Relaxed structures from a DFT study of interstitial O in a stack of monoclinic HfO2(010) between Mo(110) electrodes with 5.6 more O per nm²

They can include metastable forms and reference structures, such as a clean host or a free molecule. Learned potentials proposed many of the starting structures, and made any amorphous part.

A periodic cell (Hf56Mo75O125), relaxed in r2SCAN:
256
Lattice="10.59 0 0 -1.6816 10.0883 0 -0.1836 -0.7258 30.254" pbc="T T T"
Mo 4.933 2.447 0.036
Mo -0.118 6.409 0.021
Mo 8.081 8.334 0.049
Mo 7.521 0.467 0.09
Mo 7.607 3.068 0.067
Mo -0.303 3.791 0.085
Mo 0.154 9.1 0.088
Mo 0.744 0.02 2.14
Mo 6.156 1.368 2.133
Mo 0.992 2.687 2.14
Mo 3.719 3.4 2.115
Mo 1.224 5.373 2.106
Mo 3.963 6.095 2.089
Mo 4.203 8.767 2.077
Mo 6.955 9.476 2.144
Mo 3.462 0.693 2.167
Mo 8.927 2.067 2.227
Mo 6.412 4.087 2.222
Mo 9.085 4.759 2.231
Mo 6.625 6.776 2.201
Mo -1.222 7.394 2.193
Mo 1.47 8.07 2.151
Mo 2.584 6.952 4.179
Mo 3.03 9.823 4.343
Mo 7.416 0.419 4.407
Mo 10.098 1.068 4.385
Mo 2.238 1.719 4.372
Mo 4.928 2.399 4.364
Mo 7.639 3.096 4.379
Mo -0.219 3.754 4.404
Mo 2.48 4.412 4.357
Mo 5.164 5.101 4.375
Mo 7.894 5.775 4.423
Mo 0.003 6.423 4.422
Mo 5.467 7.82 4.384
Mo 8.168 8.461 4.409
Mo 0.273 9.124 4.393
O 3.546 8.065 5.489
Mo 6.203 1.431 6.531
Mo 1.059 2.766 6.539
Mo 0.773 0.04 6.625
Mo 3.491 0.767 6.616
Mo 8.932 2.086 6.612
Mo 3.724 3.455 6.625
Mo 6.399 4.095 6.555
Mo 9.162 4.776 6.629
Mo 6.702 6.777 6.631
Mo 1.26 5.457 6.652
Mo 3.984 6.103 6.694
Mo -1.183 7.433 6.679
Mo 1.518 8.155 6.651
Mo 7.011 9.466 6.651
Mo 4.467 8.955 6.981
Mo 4.666 -0.18 8.701
Mo 10.218 1.294 8.682
Mo 5.039 2.406 8.743
Mo 7.587 2.946 8.722
Mo 7.874 5.647 8.733
Mo 0.246 9.191 8.716
Mo 2.234 1.759 8.785
Mo 2.396 4.328 8.825
Mo 5.261 5.097 8.825
Mo 7.49 0.485 8.947
Mo -0.183 3.909 8.874
Mo 0.097 6.546 8.943
Mo 2.711 7.254 8.916
Mo 5.534 7.703 8.918
Mo 8.028 8.474 8.939
O 9.354 0.114 10.035
O 3.557 5.452 10.067
O 9.436 5.427 10.207
O -0.903 8.139 10.243
O 2.199 0.251 10.602
O -0.232 2.545 10.56
O 2.402 2.912 10.554
O 6.546 5.293 10.618
O 4.119 7.892 10.559
O 6.859 7.905 10.633
O 5.01 2.831 10.713
O 7.785 2.968 10.719
O 1.393 7.124 10.664
O 7.034 0.392 10.978
Hf 3.674 1.502 11.51
Hf 8.082 6.44 11.537
Hf 8.829 1.446 11.587
Hf 2.95 6.453 11.758
Hf 0.326 8.691 11.902
Hf 0.989 3.446 11.982
Hf 6.351 3.661 12.002
Hf 5.496 8.753 12.015
O 2.092 9.73 12.502
O 2.633 4.693 12.643
O 8.89 -0.281 12.729
O 7.985 4.824 12.765
O -1.152 7.369 12.893
O 2.271 2.205 13.062
O -0.39 2.26 13.076
O 4.912 2.304 13.131
O 6.781 7.318 13.138
O 4.139 7.398 13.112
O 7.568 2.315 13.176
O 1.514 7.364 13.177
O 0.085 4.764 13.323
O 1.051 -0.315 13.396
O 5.311 4.84 13.36
O 6.31 -0.293 13.583
Hf 3.692 3.7 14.135
Hf 8.992 3.709 14.139
Hf 8.193 8.712 14.091
Hf 2.88 8.787 14.177
Hf 0.177 6.453 14.54
Hf 0.995 1.372 14.588
Hf 6.283 1.452 14.612
Hf 5.482 6.484 14.593
O 9.877 0.344 15.245
O 4.51 0.415 15.246
O 3.725 5.428 15.241
O 9.052 5.418 15.252
O 2.412 2.802 15.585
O 7.726 2.831 15.645
O -1.027 7.846 15.642
O 6.908 7.873 15.626
O -0.22 2.812 15.681
O 5.053 2.858 15.722
O 1.605 7.872 15.652
O 4.248 7.865 15.714
O 1.091 5.405 16.012
O 6.39 5.406 16.044
O 1.901 0.37 16.089
O 7.189 0.401 16.12
Hf 8.95 1.423 16.723
Hf 2.817 6.476 16.727
Hf 8.116 6.476 16.718
Hf 3.634 1.448 16.753
Hf 1.057 3.686 17.147
Hf 6.365 3.686 17.175
Hf 0.234 8.711 17.156
Hf 5.532 8.734 17.17
O 3.651 -0.309 17.83
O 8.956 -0.311 17.826
O 2.801 4.726 17.811
O 8.099 4.743 17.826
O -0.362 2.292 18.197
O 4.931 2.29 18.22
O -1.197 7.344 18.181
O 4.091 7.338 18.214
O 2.275 2.301 18.272
O 7.583 2.296 18.285
O 1.447 7.328 18.285
O 6.745 7.333 18.277
O 0.155 4.737 18.637
O 1.013 -0.322 18.667
O 6.303 -0.325 18.681
O 5.445 4.74 18.656
Hf 3.707 3.696 19.319
Hf 9.005 3.685 19.308
Hf 2.868 8.726 19.318
Hf 8.171 8.726 19.313
Hf 0.996 1.416 19.744
Hf 5.447 6.479 19.746
Hf 6.297 1.422 19.752
Hf 0.161 6.462 19.752
O 4.554 0.369 20.423
O 9.849 0.374 20.409
O 3.703 5.427 20.409
O 9.003 5.428 20.396
O 2.427 2.805 20.789
O 7.72 2.818 20.78
O 1.583 7.863 20.792
O 6.874 7.871 20.784
O -0.223 2.816 20.856
O 5.069 2.815 20.862
O -1.062 7.856 20.863
O 4.226 7.853 20.891
O 7.202 0.375 21.25
O 1.066 5.412 21.236
O 6.352 5.426 21.232
O 1.902 0.375 21.253
Hf 3.641 1.414 21.901
Hf 8.94 1.43 21.898
Hf 2.797 6.474 21.916
Hf 8.088 6.479 21.89
Hf 1.064 3.658 22.329
Hf 6.351 3.686 22.316
Hf 0.224 8.719 22.337
Hf 5.503 8.726 22.347
O 3.631 -0.307 23.039
O 8.93 -0.301 23.019
O 2.798 4.726 22.992
O 8.091 4.737 22.962
O -0.356 2.269 23.369
O 4.919 2.281 23.365
O 7.57 2.292 23.414
O -1.217 7.346 23.376
O 1.428 7.329 23.427
O 4.064 7.341 23.425
O 6.718 7.331 23.431
O 2.28 2.281 23.472
O 1.018 -0.316 23.849
O 6.25 -0.308 23.815
O 0.152 4.725 23.797
O 5.437 4.723 23.817
Hf 8.993 3.691 24.446
Hf 3.693 3.672 24.472
Hf 8.177 8.744 24.468
Hf 2.864 8.756 24.528
Hf 6.261 1.444 24.898
Hf 0.156 6.434 24.897
Hf 5.448 6.444 24.926
Hf 1.021 1.392 24.978
O 3.723 5.354 25.621
O 8.998 5.421 25.561
O 9.945 0.309 25.683
O 4.6 0.356 25.725
O 7.669 2.866 25.879
O 1.589 7.796 25.913
O 6.92 7.861 25.904
O -0.281 2.805 25.967
O 5.065 2.819 25.998
O 2.366 2.87 25.984
O -1.031 7.848 26.071
O 7.285 0.324 26.245
O 4.24 7.767 26.169
O 1.02 5.398 26.42
O 6.388 5.464 26.405
O 2.075 0.352 26.459
Hf 8.861 1.504 27.017
Hf 3.667 1.657 27.134
Hf 2.773 6.352 27.107
Hf 8.147 6.496 27.113
Hf 0.289 8.643 27.42
Hf 5.667 8.748 27.364
Hf 6.401 3.729 27.503
Hf 0.856 3.6 27.563
O 8.068 4.82 28.213
O 7.367 2.166 28.303
O 8.679 -0.103 28.38
O 1.953 7.771 28.442
O -0.479 2.225 28.459
O 2.134 2.318 28.501
O 4.705 3.03 28.488
O 2.124 4.918 28.52
O 6.78 7.367 28.473
O -0.909 7.193 28.62
O 3.909 0.449 28.806
O 4.192 6.048 28.802
O 1.055 -0.291 28.905
O 4.465 8.772 29.012
Mo 9.892 0.344 30.067
Mo 4.993 4.432 30.145
Mo 2.451 6.313 30.137
Mo 2.119 0.965 30.168
Mo 2.187 3.638 30.218
Mo 7.636 4.894 30.24
Mo 5.352 7.047 30.16
Mo 2.636 8.98 30.164
